Relaxed point defects in Cu4WCa3O8 (R-3m)

Each is one defect in a periodic cell, named by the atoms that it adds and removes. Nearby atoms may have rearranged, and its site needn't be the most stable one. Unless it was free, the lattice is the bulk crystal's, which may come from another functional.

Cu in place of one W atom (Ca12Cu17O32W3, charge -4, atomic moments summing to 1 μB), relaxed in r2SCAN:
64
Lattice="-6.8466 -3.9529 5.6533 0 7.9058 5.6533 -6.8466 3.9529 -5.6533" pbc="T T T"
O -6.841 3.961 -3.856
O -8.841 2.794 -1.83
O -4.84 2.791 -1.816
O -6.846 6.284 -1.78
Cu -8.545 2.953 -0.054
Cu -10.142 0.017 0.009
Cu -6.838 0.034 0.004
Cu -3.553 0.004 0.002
Cu -11.934 2.984 0.003
Cu -5.162 2.969 -0.04
Cu -1.745 2.987 -0.001
Cu -6.849 5.828 -0.009
O -8.495 3 1.694
O -5.243 3.031 1.713
O -8.879 9.057 1.749
O -10.255 -0.357 1.767
O -3.439 -0.356 1.764
O -6.842 -0.036 1.802
O -12.296 3.139 1.761
O -1.393 3.139 1.759
O -6.843 5.674 1.761
O -10.317 5.977 1.793
O -3.364 5.977 1.792
O -4.811 9.059 1.75
Ca -6.844 -1.958 2.827
Ca -11.963 0.998 2.818
Ca -1.725 0.997 2.812
Ca -8.504 1.095 2.841
Ca -5.189 1.1 2.841
W -13.691 3.952 2.825
Ca -10.171 3.954 2.807
Cu -6.844 3.955 2.827
Ca -3.516 3.956 2.802
Ca -8.496 6.817 2.831
Ca -5.187 6.819 2.827
W -10.265 9.883 2.823
Ca -6.843 9.858 2.782
Ca -11.965 6.913 2.86
Ca -1.723 6.915 2.86
O -8.865 -1.162 3.885
O -4.82 -1.16 3.887
O -10.322 1.958 3.869
O -3.367 1.959 3.865
O -6.847 2.243 3.901
O -12.285 4.754 3.879
O -1.401 4.754 3.879
O -8.457 4.874 3.93
O -5.18 4.901 3.949
O -6.843 7.965 3.858
O -10.25 8.273 3.898
O -3.435 8.274 3.895
Cu -11.875 4.842 5.633
Cu -1.821 4.841 5.63
Cu -6.84 -3.922 5.658
Cu -10.268 2.018 5.657
Cu -3.411 2.018 5.656
Cu -6.848 2.094 5.671
Cu -8.561 4.918 5.682
Cu -5.099 4.926 5.696
O -6.845 1.629 7.44
O -8.856 5.108 7.46
O -4.837 5.104 7.475
W -10.269 5.93 8.476
O -6.845 3.964 9.519

W in place of one O atom (Ca12Cu16O31W5, charge +2), loosely relaxed in r2SCAN:
64
Lattice="-6.8466 -3.9529 5.6533 0 7.9058 5.6533 -6.8466 3.9529 -5.6533" pbc="T T T"
W -6.844 7.928 -2.566
Ca -6.846 1.793 -2.521
O -8.81 2.814 -1.769
O -4.883 2.811 -1.766
O -6.848 6.144 -1.755
Cu -11.366 3.546 -0.125
Cu -2.327 3.548 -0.128
Cu -8.679 3.16 0.018
Cu -5.014 3.151 0.02
Cu -10.263 5.737 0.019
Cu -3.426 5.74 0.02
Cu -6.855 5.83 0.024
Cu -8.406 8.899 0.077
Cu -5.283 8.908 0.071
O -11.97 3.057 1.642
O -1.724 3.052 1.638
O -10.362 -0.404 1.711
O -3.339 -0.404 1.71
O -6.845 -0.152 1.801
O -8.269 3.134 1.789
O -5.421 3.134 1.791
O -6.85 5.496 1.787
O -10.288 5.836 1.803
O -3.398 5.836 1.804
O -8.739 9.061 1.834
O -4.952 9.063 1.83
Ca -8.56 0.95 2.653
Ca -5.134 0.951 2.659
Ca -8.542 6.841 2.765
Ca -5.15 6.841 2.755
W -10.253 9.836 2.801
W -3.441 9.836 2.801
Ca -11.885 0.936 2.9
Ca -1.809 0.935 2.894
W -6.845 3.874 2.886
Ca -6.845 -1.978 3.005
Ca -10.166 3.925 2.981
Ca -3.524 3.926 2.983
O -8.971 -1.129 3.822
O -4.721 -1.13 3.826
O -10.25 8.231 3.849
O -3.448 8.23 3.847
O -10.222 1.873 3.883
O -3.468 1.874 3.883
O -6.847 2.254 3.885
O -12.175 4.72 3.93
O -8.212 4.747 3.931
O -5.48 4.749 3.929
O -1.511 4.719 3.934
O -6.842 7.717 3.905
Cu -6.851 1.407 5.568
Cu -10.342 7.821 5.597
Cu -3.387 7.822 5.597
Cu -6.84 -3.383 5.651
Cu -8.349 5.153 5.697
Cu -5.351 5.163 5.696
Cu -6.838 7.524 5.682
W -6.846 -1.111 6.559
O -8.875 5.116 7.438
O -4.817 5.117 7.436
O -6.849 1.478 7.453
Ca -8.568 2.94 8.445
Ca -5.124 2.938 8.435
O -6.842 3.835 9.608

W in place of one O atom (Ca12Cu16O31W5, charge +4, atomic moments summing to 1.8 μB), loosely relaxed in r2SCAN:
64
Lattice="-6.8466 -3.9529 5.6533 0 7.9058 5.6533 -6.8466 3.9529 -5.6533" pbc="T T T"
O -8.446 2.783 -1.906
O -5.254 2.786 -1.91
O -6.844 6.241 -1.924
Cu -9.06 3.645 -0.153
Cu -4.637 3.649 -0.156
Cu -6.843 5.857 -0.15
Ca -6.849 1.934 -0.005
Cu -11.667 3.239 0.005
Cu -2.025 3.236 0.006
Cu -10.262 5.748 -0.027
Cu -3.43 5.749 -0.025
Cu -8.15 9.229 0.007
Cu -5.545 9.227 0.007
Cu -6.844 11.351 0.103
O -6.846 0.062 1.56
O -8.235 3.136 1.578
O -5.457 3.135 1.576
O -6.844 5.571 1.646
O -10.355 -0.375 1.703
O -3.334 -0.375 1.702
O -12.243 3.197 1.727
O -1.447 3.196 1.728
O -10.28 5.918 1.761
O -3.408 5.92 1.762
O -5.071 9.148 1.832
O -8.617 9.151 1.831
W -6.843 9.866 2.587
Ca -12.021 1.022 2.674
Ca -1.671 1.019 2.681
W -6.845 3.951 2.698
Ca -8.537 6.906 2.681
Ca -5.153 6.906 2.684
Ca -8.611 0.995 2.773
Ca -5.08 0.993 2.768
Ca -10.309 3.972 2.925
Ca -3.379 3.973 2.924
Ca -6.844 -1.93 2.962
O -6.842 2.326 3.748
O -10.342 1.886 3.832
O -3.353 1.887 3.83
O -8.209 4.785 3.806
O -5.48 4.785 3.805
O -6.847 8.235 3.812
O -10.196 8.298 3.826
O -3.492 8.3 3.827
O -9.089 -1.104 3.891
O -4.602 -1.104 3.892
O -12.338 4.797 3.871
O -1.351 4.797 3.871
Cu -6.841 1.963 5.535
Cu -6.845 7.17 5.51
Cu -8.432 5.087 5.59
Cu -5.259 5.087 5.59
Cu -10.406 7.831 5.565
Cu -3.284 7.834 5.566
O -6.843 1.632 7.322
O -4.741 5.172 7.35
O -8.945 5.17 7.351
W -6.845 0.036 8.419
Ca -8.524 2.969 8.441
Ca -5.163 2.97 8.442
W -10.297 5.922 8.4
W -3.391 5.924 8.405
O -6.845 4.011 9.598

W in place of one O atom (Ca12Cu16O31W5, charge +5, atomic moments summing to 0.9 μB), loosely relaxed in r2SCAN:
64
Lattice="-6.8466 -3.9529 5.6533 0 7.9058 5.6533 -6.8466 3.9529 -5.6533" pbc="T T T"
O -6.848 6.227 -1.956
O -8.298 2.859 -1.909
O -5.451 2.88 -1.891
Cu -8.976 3.734 -0.172
Cu -4.727 3.754 -0.174
Cu -6.851 5.831 -0.181
Cu -11.628 3.253 -0.002
Cu -2.063 3.253 -0.008
Cu -10.283 5.76 -0.037
Cu -3.398 5.763 -0.032
Cu -8.173 9.192 0.033
Cu -5.504 9.2 0.036
Ca -6.846 1.927 0.094
Cu -6.837 11.299 0.172
O -6.842 0.045 1.523
O -8.235 3.128 1.578
O -5.455 3.129 1.576
O -6.845 5.553 1.619
O -10.352 -0.388 1.702
O -3.346 -0.386 1.697
O -12.24 3.225 1.712
O -1.447 3.227 1.706
O -10.32 5.918 1.749
O -3.365 5.925 1.753
O -8.637 9.171 1.856
O -5.057 9.186 1.868
Ca -12.008 1.066 2.631
Ca -1.687 1.065 2.626
Ca -8.56 6.884 2.615
Ca -5.132 6.887 2.612
W -6.843 3.947 2.695
W -6.855 9.868 2.748
Ca -8.604 0.982 2.793
Ca -5.085 0.982 2.796
Ca -10.311 3.974 2.926
Ca -3.377 3.975 2.92
Ca -6.835 -1.948 3.041
O -6.846 8.217 3.721
O -10.342 1.88 3.826
O -3.348 1.883 3.821
O -6.845 2.331 3.756
O -8.209 4.8 3.781
O -5.476 4.8 3.781
O -10.177 8.32 3.827
O -3.515 8.324 3.822
O -9.109 -1.125 3.877
O -4.578 -1.122 3.885
O -12.343 4.779 3.898
O -1.345 4.778 3.896
Cu -6.824 7.117 5.494
Cu -6.85 1.979 5.552
Cu -8.373 5.053 5.575
Cu -5.297 5.052 5.576
Cu -10.399 7.831 5.56
Cu -3.325 7.845 5.56
O -6.845 1.652 7.345
O -8.85 5.134 7.352
O -4.825 5.14 7.356
W -10.224 5.879 8.323
W -3.45 5.885 8.337
W -6.844 0.038 8.414
Ca -8.509 2.943 8.501
Ca -5.177 2.944 8.488
O -6.841 3.996 9.687

W in place of one O atom (Ca12Cu16O31W5, charge +3, atomic moments summing to 2.7 μB), loosely relaxed in r2SCAN:
64
Lattice="-6.8466 -3.9529 5.6533 0 7.9058 5.6533 -6.8466 3.9529 -5.6533" pbc="T T T"
O -8.457 2.767 -1.886
O -5.234 2.767 -1.885
O -6.845 6.248 -1.898
Cu -9.105 3.605 -0.163
Cu -4.585 3.606 -0.163
Ca -6.845 1.942 -0.076
Cu -6.848 5.893 -0.12
Cu -11.691 3.167 0.012
Cu -2 3.168 0.012
Cu -10.24 5.758 -0.016
Cu -3.444 5.757 -0.018
Cu -8.124 9.29 0.004
Cu -5.574 9.294 0.006
Cu -6.847 11.404 0.052
O -6.844 0.071 1.538
O -8.239 3.139 1.566
O -5.45 3.138 1.567
O -10.369 -0.358 1.728
O -3.325 -0.357 1.728
O -12.246 3.176 1.739
O -1.444 3.176 1.74
O -6.845 5.58 1.667
O -10.264 5.923 1.772
O -3.422 5.923 1.77
O -8.667 9.143 1.825
O -5.026 9.143 1.828
W -6.846 9.903 2.485
Ca -12.023 0.999 2.72
Ca -1.669 0.999 2.721
W -6.844 3.943 2.683
Ca -8.537 6.93 2.734
Ca -5.152 6.929 2.732
Ca -8.613 0.988 2.756
Ca -5.078 0.988 2.758
Ca -6.846 -1.907 2.92
Ca -10.307 3.971 2.913
Ca -3.382 3.971 2.912
O -6.845 2.314 3.74
O -10.332 1.899 3.837
O -3.361 1.899 3.839
O -8.207 4.764 3.807
O -5.478 4.765 3.805
O -6.844 8.212 3.805
O -10.241 8.283 3.849
O -3.449 8.282 3.848
O -9.053 -1.093 3.883
O -4.638 -1.094 3.883
O -12.335 4.803 3.871
O -1.353 4.802 3.87
Cu -6.849 1.967 5.531
Cu -6.84 7.177 5.487
Cu -8.423 5.071 5.592
Cu -5.266 5.073 5.59
Cu -10.529 7.853 5.593
Cu -3.163 7.853 5.593
O -6.844 1.621 7.316
O -8.936 5.166 7.349
O -4.756 5.167 7.349
W -6.844 0.037 8.43
Ca -8.53 2.976 8.429
Ca -5.16 2.976 8.43
W -10.303 5.909 8.402
W -3.388 5.91 8.402
O -6.845 4.032 9.535

W in place of one O atom (Ca12Cu16O31W5, charge -3, atomic moments summing to 0.9 μB), loosely relaxed in r2SCAN:
64
Lattice="-6.8466 -3.9529 5.6533 0 7.9058 5.6533 -6.8466 3.9529 -5.6533" pbc="T T T"
O -6.697 4.366 -3.83
Ca -8.624 4.92 -2.692
Ca -5.181 4.97 -2.187
O -4.899 2.724 -1.801
O -8.806 2.751 -1.816
O -6.982 6.291 -1.591
Cu -11.336 3.506 -0.128
Cu -5.223 8.836 -0.08
Cu -13.565 0.027 0.019
Cu -6.758 0.047 -0.02
Cu -5.149 2.738 0.005
Cu -8.858 2.861 0.042
Cu -10.295 5.797 0.023
Cu -8.481 8.808 -0.021
Cu -7.061 6.074 0.179
Cu -10.917 1.214 0.665
O -10.329 -0.393 1.646
O -3.299 -0.361 1.694
O -1.564 2.932 1.74
O -8.156 3.078 1.745
O -8.777 8.984 1.746
O -4.904 9.05 1.692
O -6.862 -0.074 1.77
O -5.44 3.075 1.767
O -10.186 5.949 1.812
O -3.444 5.935 1.798
O -6.885 5.575 1.894
Ca -10.266 3.873 2.642
Ca -5.122 0.917 2.745
Ca -6.851 9.93 2.709
Ca -8.544 0.958 2.786
W -13.641 3.92 2.781
Ca -3.421 3.924 2.803
Ca -5.148 6.916 2.82
W -10.238 9.764 2.811
W -6.847 3.844 2.903
Ca -1.704 6.859 2.874
Ca -6.837 -1.953 2.981
Ca -8.549 6.895 2.972
O -4.748 -1.18 3.671
O -9.013 -1.129 3.817
O -12.123 4.666 3.778
O -6.815 8.019 3.838
O -3.461 8.28 3.815
O -3.517 1.938 3.887
O -10.139 2.009 3.888
O -8.302 4.693 3.892
O -5.404 4.755 3.852
O -1.611 4.798 3.853
O -10.275 8.265 3.878
O -6.83 2.345 4.003
Cu -6.59 0.909 5.5
Cu -8.603 -0.744 5.558
Cu -5.109 4.946 5.614
Cu -3.414 7.93 5.592
Cu -10.133 1.983 5.681
Cu -8.599 4.813 5.662
W -6.371 -1.464 6.712
O -4.828 5.036 7.379
O -8.836 5.089 7.425
O -6.897 1.697 7.46
W -10.301 5.958 8.333
Ca -5.154 2.89 8.41
O -6.801 3.915 9.545

W in place of one Ca atom (Ca11Cu16O32W5, charge +4), loosely relaxed in r2SCAN:
64
Lattice="-6.8466 -3.9529 5.6533 0 7.9058 5.6533 -6.8466 3.9529 -5.6533" pbc="T T T"
O -6.867 3.991 -3.864
W -10.267 1.977 -2.808
Ca -6.843 1.986 -2.832
Ca -5.142 4.885 -2.811
O -8.868 2.795 -1.768
O -7.011 6.335 -1.773
O -4.806 2.77 -1.748
Cu -10.207 0.027 0.018
Cu -6.911 0.026 -0.013
Cu -0.026 0.019 -0.013
Cu -8.406 2.758 -0.023
Cu -4.903 3.069 0.049
Cu -3.447 5.661 0.001
Cu -6.816 5.911 -0.023
Cu -5.317 8.98 0.002
Cu -1.944 3.027 0.069
O -3.413 -0.381 1.74
O -12.46 3.101 1.718
O -8.078 3.085 1.731
O -6.693 5.518 1.744
O -4.828 9.085 1.74
O -10.258 -0.347 1.786
O -6.854 0.039 1.788
O -3.431 5.436 1.816
O -10.288 5.896 1.772
O -8.865 9.053 1.785
O -5.027 3.234 1.89
O -1.818 3.225 1.903
Ca -5.101 0.953 2.712
W -0.045 3.908 2.75
W -10.264 -1.97 2.818
Ca -6.851 -1.966 2.826
Ca -1.747 0.948 2.76
W -6.799 3.906 2.751
Ca -10.272 3.959 2.848
Ca -8.551 6.943 2.824
Ca -5.128 6.989 2.815
Ca -8.548 0.93 2.897
Ca -11.993 6.949 2.873
W -3.426 4.051 3.064
O -3.434 2.332 3.81
O -5.037 4.75 3.845
O -1.808 4.755 3.833
O -6.825 7.88 3.842
O -3.414 8.213 3.822
O -8.886 -1.194 3.921
O -4.819 -1.134 3.868
O -10.283 2.014 3.892
O -6.663 2.383 3.883
O -12.555 4.743 3.907
O -7.987 4.747 3.892
O -10.259 8.267 3.897
Cu -5.258 -1.103 5.613
Cu -6.814 1.968 5.639
Cu -2.033 4.891 5.641
Cu -8.367 5.066 5.637
Cu -3.373 7.865 5.607
Cu -3.461 2.324 5.67
Cu -4.806 4.843 5.658
O -6.983 1.567 7.399
O -8.863 5.146 7.376
O -4.831 5.093 7.453
Ca -8.573 3.037 8.416
O -6.905 3.925 9.494

W in place of one Ca atom (Ca11Cu16O32W5, charge +3, atomic moments summing to 1 μB), loosely relaxed in r2SCAN:
64
Lattice="-6.8466 -3.9529 5.6533 0 7.9058 5.6533 -6.8466 3.9529 -5.6533" pbc="T T T"
O -6.867 3.982 -3.863
W -10.266 1.978 -2.815
W -3.42 1.972 -2.817
Ca -5.139 4.898 -2.833
O -8.859 2.791 -1.762
O -4.812 2.778 -1.757
O -6.941 6.317 -1.762
Cu -10.192 0.007 0.014
Cu -6.931 0.023 -0.012
Cu -0.024 0.022 -0.011
Cu -8.411 2.771 -0.012
Cu -4.937 3.078 0.036
Cu -3.464 5.696 -0.034
Cu -6.784 5.914 -0.004
Cu -5.255 8.973 0.022
Cu -1.899 3.013 0.061
O -12.458 3.127 1.724
O -8.08 3.111 1.738
O -10.255 -0.369 1.782
O -3.409 -0.35 1.773
O -6.864 0.028 1.788
O -6.738 5.544 1.77
O -3.434 5.453 1.778
O -10.289 5.917 1.752
O -8.88 9.068 1.769
O -4.827 9.056 1.774
O -5.121 3.232 1.869
O -1.726 3.218 1.887
Ca -5.121 0.966 2.721
Ca -1.728 0.961 2.788
W -6.809 3.933 2.801
W -0.034 3.935 2.805
Ca -10.272 3.963 2.793
Ca -8.553 6.947 2.797
Ca -6.847 9.883 2.814
Ca -8.552 0.945 2.887
W -3.425 3.983 2.926
Ca -5.124 6.944 2.873
O -3.44 2.301 3.776
O -5.102 4.712 3.824
O -1.745 4.719 3.81
O -6.839 7.881 3.843
O -8.881 -1.191 3.916
O -4.83 -1.135 3.871
O -10.286 2.03 3.854
O -6.727 2.365 3.89
O -12.489 4.761 3.926
O -8.051 4.767 3.911
O -3.411 8.214 3.856
O -10.258 8.272 3.897
Cu -5.258 -1.083 5.621
Cu -3.467 2.337 5.642
Cu -4.868 4.837 5.645
Cu -1.978 4.879 5.624
Cu -3.356 7.876 5.64
Cu -6.812 1.972 5.655
Cu -8.44 5.069 5.654
O -6.933 1.589 7.423
O -8.869 5.118 7.409
O -4.817 5.106 7.441
Ca -8.575 2.988 8.468
Ca -5.143 3 8.509
Ca -6.848 5.93 8.472
O -6.895 3.927 9.495

W in place of one Cu atom (Ca12Cu15O32W5, charge +5), loosely relaxed in r2SCAN:
64
Lattice="-6.8466 -3.9529 5.6533 0 7.9058 5.6533 -6.8466 3.9529 -5.6533" pbc="T T T"
O -6.816 4.152 -3.88
W -6.84 7.93 -2.674
Ca -8.68 4.827 -2.365
Ca -5.007 4.819 -2.3
O -8.811 2.609 -1.834
O -4.885 2.593 -1.816
O -6.848 6.236 -1.787
Cu -1.932 2.911 -0.157
Cu -6.833 0.296 -0.075
Cu -8.382 2.61 -0.056
Cu -11.658 2.899 -0.144
Cu -10.353 0.173 0.05
Cu -3.426 0.15 0.04
Cu -5.338 2.561 -0.042
Cu -6.875 6.101 0.061
O -12.338 2.703 1.579
O -1.27 2.691 1.556
O -6.844 0.133 1.701
O -8.212 3.127 1.68
O -5.494 3.119 1.687
O -8.932 8.965 1.66
O -4.766 8.976 1.654
O -10.417 -0.315 1.785
O -3.302 -0.325 1.776
O -6.86 5.619 1.804
O -10.343 6.019 1.843
O -3.341 6.017 1.848
Ca -10.158 3.939 2.622
Ca -3.549 3.942 2.624
Ca -6.847 9.787 2.561
Ca -8.559 1.048 2.783
Ca -5.146 1.048 2.813
W -6.854 3.953 2.79
Ca -11.943 6.977 2.883
Ca -1.754 6.977 2.909
Ca -8.567 6.889 2.984
Ca -5.137 6.89 2.955
O -8.895 -1.076 3.722
O -4.804 -1.083 3.728
O -12.241 4.664 3.839
O -8.287 4.696 3.843
O -5.414 4.704 3.833
O -1.445 4.653 3.839
O -6.845 8.017 3.798
O -10.208 2.133 3.93
O -3.467 2.129 3.922
O -6.856 2.343 3.873
O -10.348 8.314 3.909
O -3.365 8.309 3.904
O -6.829 -3.186 4.691
Cu -6.866 1.94 5.63
Cu -11.614 4.374 5.583
Cu -2.048 4.36 5.592
Cu -8.718 4.664 5.619
Cu -4.996 4.694 5.609
Cu -10.168 2.247 5.716
Cu -3.494 2.237 5.709
W -6.796 -2.39 6.291
O -6.848 1.353 7.338
O -8.832 5.044 7.413
O -4.871 5.049 7.406
Ca -6.852 6.073 8.232
W -10.317 5.896 8.361
W -3.386 5.896 8.351

W in place of one Cu atom (Ca12Cu15O32W5, charge +3, atomic moments summing to 1.9 μB), loosely relaxed in r2SCAN:
64
Lattice="-6.8466 -3.9529 5.6533 0 7.9058 5.6533 -6.8466 3.9529 -5.6533" pbc="T T T"
O -6.787 4.109 -4.072
Ca -8.62 4.948 -2.696
Ca -5.065 4.95 -2.42
O -8.844 2.737 -1.824
O -4.895 2.699 -1.794
O -6.893 6.269 -1.726
Cu -6.744 0.305 -0.063
Cu -8.361 2.783 -0.064
W -13.181 0.913 0.023
Cu -5.373 2.624 -0.023
Cu -3.677 0.083 0.073
Cu -10.61 0.176 0.103
Cu -6.98 6.007 0.075
O -6.828 0.136 1.718
O -8.213 3.111 1.72
O -5.495 3.093 1.741
O -1.35 3.079 1.707
O -8.94 8.992 1.746
O -4.768 9.054 1.695
O -3.471 -0.354 1.825
O -10.327 -0.302 1.849
O -12.299 2.964 1.752
O -6.884 5.603 1.834
O -10.227 5.998 1.787
O -3.365 6.034 1.844
Ca -3.466 3.943 2.6
Ca -6.84 9.842 2.647
Ca -10.225 3.93 2.664
W -6.853 3.944 2.826
Ca -11.945 6.867 2.773
W -3.441 9.858 2.816
Ca -8.544 1.014 2.856
Ca -5.175 1.026 2.926
W -0.039 3.94 2.866
Ca -5.145 6.897 2.875
Ca -8.561 6.877 3.023
Ca -1.744 6.919 2.965
O -8.791 -1.196 3.808
O -12.25 4.68 3.82
O -5.395 4.718 3.832
O -6.826 8.021 3.807
O -4.956 -1.217 3.862
O -10.193 2.091 3.931
O -3.419 2.075 3.863
O -6.866 2.346 3.933
O -8.281 4.687 3.889
O -1.436 4.674 3.886
O -10.34 8.292 3.957
O -3.438 8.308 3.957
Cu -8.249 -1.229 5.559
Cu -5.106 -0.908 5.633
Cu -2.002 4.485 5.636
Cu -11.722 4.638 5.58
Cu -4.955 4.713 5.598
Cu -6.954 2.056 5.716
Cu -3.372 2.21 5.652
Cu -10.167 2.285 5.713
Cu -8.765 4.576 5.651
O -8.897 5.025 7.43
O -4.82 5.049 7.396
O -6.872 1.615 7.476
Ca -6.869 6.005 8.069
W -3.415 5.891 8.436
O -6.745 4.094 9.768

W in place of one Cu atom (Ca12Cu15O32W5, charge +1, atomic moments summing to 1.9 μB), loosely relaxed in r2SCAN:
64
Lattice="-6.8466 -3.9529 5.6533 0 7.9058 5.6533 -6.8466 3.9529 -5.6533" pbc="T T T"
O -6.821 3.964 -3.86
W -10.266 1.978 -2.801
Ca -8.59 4.969 -2.743
Ca -5.093 4.97 -2.525
O -8.828 2.788 -1.782
O -4.834 2.747 -1.734
O -6.871 6.31 -1.727
Cu -10.818 0.047 0.047
Cu -3.498 0.054 0.038
Cu -6.648 0.169 0.007
W -13.399 0.261 -0.005
Cu -12.229 2.508 0.027
Cu -5.292 2.656 0.027
Cu -8.437 2.971 -0.03
Cu -7.156 6.005 0.046
Cu -10.044 6.092 -0.004
Cu -8.604 8.723 0.03
O -8.233 3.149 1.749
O -1.347 3.095 1.714
O -4.828 9.14 1.718
O -10.296 -0.32 1.818
O -3.416 -0.329 1.81
O -6.766 0.08 1.795
O -12.274 3.11 1.814
O -5.472 3.084 1.787
O -6.904 5.591 1.798
O -10.161 5.979 1.784
O -3.387 5.96 1.758
O -8.86 9.037 1.807
Ca -3.422 3.944 2.676
Ca -5.138 6.927 2.719
W -10.263 -1.97 2.824
Ca -8.533 1.001 2.78
Ca -10.253 3.975 2.752
W -6.841 3.964 2.829
Ca -1.784 6.877 2.891
Ca -6.84 9.828 2.862
Ca -5.134 1.005 2.995
Ca -8.557 6.912 3.018
O -8.798 -1.209 3.831
O -5.395 4.785 3.818
O -12.292 4.858 3.818
O -4.831 -1.195 3.893
O -10.177 2.043 3.855
O -3.384 2.062 3.866
O -6.877 2.357 3.908
O -8.255 4.714 3.909
O -1.431 4.725 3.891
O -6.767 7.911 3.878
O -10.322 8.273 3.913
O -3.455 8.265 3.899
Cu -8.152 -1.427 5.581
Cu -10.024 2.138 5.637
Cu -5.03 4.964 5.581
Cu -12.079 5.325 5.58
Cu -7.189 2.087 5.674
Cu -8.669 4.577 5.676
O -6.926 1.632 7.412
O -8.896 5.047 7.42
O -4.799 5.135 7.372
Ca -5.104 2.944 8.243
Ca -6.85 5.968 8.223
W -6.855 0.004 8.457
O -6.815 3.962 9.498

W in place of one Cu atom (Ca12Cu15O32W5, charge +4, atomic moments summing to 0.9 μB), loosely relaxed in r2SCAN:
64
Lattice="-6.8466 -3.9529 5.6533 0 7.9058 5.6533 -6.8466 3.9529 -5.6533" pbc="T T T"
O -6.838 4.108 -3.845
W -6.841 7.896 -2.738
Ca -8.669 4.851 -2.399
Ca -5.022 4.852 -2.369
O -8.809 2.625 -1.83
O -4.886 2.621 -1.822
O -6.849 6.245 -1.753
Cu -6.832 0.295 -0.071
Cu -8.359 2.61 -0.054
Cu -11.782 2.958 -0.128
Cu -1.872 2.974 -0.137
Cu -10.344 0.169 0.048
Cu -3.408 0.154 0.044
Cu -5.344 2.585 -0.049
Cu -6.859 6.075 0.075
O -12.419 2.752 1.599
O -1.236 2.75 1.582
O -6.843 0.123 1.71
O -8.204 3.122 1.688
O -5.492 3.117 1.692
O -8.934 8.976 1.659
O -4.762 8.985 1.652
O -10.385 -0.323 1.785
O -3.323 -0.328 1.781
O -6.852 5.618 1.821
O -10.338 6.022 1.84
O -3.34 6.023 1.845
Ca -10.176 3.933 2.608
Ca -3.52 3.936 2.61
Ca -6.847 9.785 2.577
Ca -8.556 1.04 2.796
Ca -5.142 1.04 2.817
W -6.848 3.948 2.801
Ca -11.953 6.959 2.902
Ca -1.742 6.962 2.929
Ca -8.57 6.887 2.978
Ca -5.125 6.89 2.953
O -8.887 -1.084 3.745
O -4.812 -1.09 3.748
O -12.232 4.629 3.801
O -1.449 4.623 3.806
O -8.291 4.69 3.847
O -5.401 4.698 3.836
O -6.842 8.003 3.801
O -10.209 2.125 3.921
O -3.471 2.124 3.916
O -6.85 2.341 3.886
O -10.335 8.309 3.908
O -3.373 8.309 3.907
Cu -11.636 4.418 5.567
Cu -2.032 4.403 5.575
Cu -8.711 4.643 5.628
Cu -4.989 4.671 5.617
Cu -6.857 2 5.661
Cu -3.491 2.248 5.705
Cu -10.175 2.255 5.71
W -6.826 -2.524 6.217
O -6.846 1.455 7.387
O -8.83 5.037 7.421
O -4.869 5.041 7.413
Ca -6.85 6.054 8.236
W -10.307 5.902 8.374
W -3.392 5.9 8.37
O -6.843 4.594 10.25

W in place of one Cu atom (Ca12Cu15O32W5, charge +2, atomic moments summing to 0.9 μB), loosely relaxed in r2SCAN:
64
Lattice="-6.8466 -3.9529 5.6533 0 7.9058 5.6533 -6.8466 3.9529 -5.6533" pbc="T T T"
O -6.851 4.025 -4.033
Ca -8.619 4.956 -2.705
Ca -5.082 4.955 -2.469
O -4.897 2.717 -1.791
O -8.827 2.754 -1.814
O -6.895 6.277 -1.731
Cu -8.349 2.792 -0.056
Cu -6.755 0.293 -0.028
W -13.269 0.727 0.005
Cu -5.373 2.632 -0.023
Cu -3.559 0.091 0.075
Cu -10.748 0.184 0.099
Cu -6.975 6.013 0.069
O -8.215 3.119 1.728
O -5.49 3.098 1.743
O -1.358 3.128 1.713
O -4.78 9.058 1.713
O -10.307 -0.306 1.84
O -3.444 -0.348 1.829
O -6.826 0.116 1.755
O -12.292 3.019 1.771
O -6.875 5.607 1.83
O -10.209 6.003 1.778
O -3.393 6.022 1.813
O -8.909 9.002 1.762
Ca -3.451 3.952 2.608
Ca -10.237 3.948 2.672
Ca -6.832 9.823 2.688
W -10.27 -1.969 2.823
W -0.051 3.947 2.838
W -6.846 3.952 2.826
Ca -11.933 6.865 2.767
W -10.252 9.84 2.814
Ca -8.551 1.014 2.855
Ca -5.158 1.023 2.921
Ca -5.132 6.918 2.878
Ca -1.765 6.913 2.921
Ca -8.557 6.888 3.015
O -8.824 -1.172 3.812
O -12.258 4.715 3.826
O -5.394 4.725 3.841
O -6.825 7.995 3.844
O -4.923 -1.207 3.858
O -10.212 2.087 3.901
O -3.418 2.083 3.855
O -6.86 2.349 3.925
O -8.277 4.694 3.887
O -1.442 4.71 3.885
O -10.299 8.295 3.948
O -3.428 8.296 3.948
Cu -8.142 -1.356 5.551
Cu -5.208 -1.066 5.637
Cu -3.353 2.24 5.643
Cu -8.766 4.591 5.648
Cu -1.933 4.584 5.646
Cu -11.782 4.745 5.586
Cu -4.951 4.73 5.608
Cu -6.946 2.07 5.708
Cu -10.179 2.283 5.685
O -8.889 5.041 7.425
O -4.813 5.059 7.403
O -6.865 1.638 7.467
Ca -6.867 5.989 8.115
O -6.789 3.983 9.699
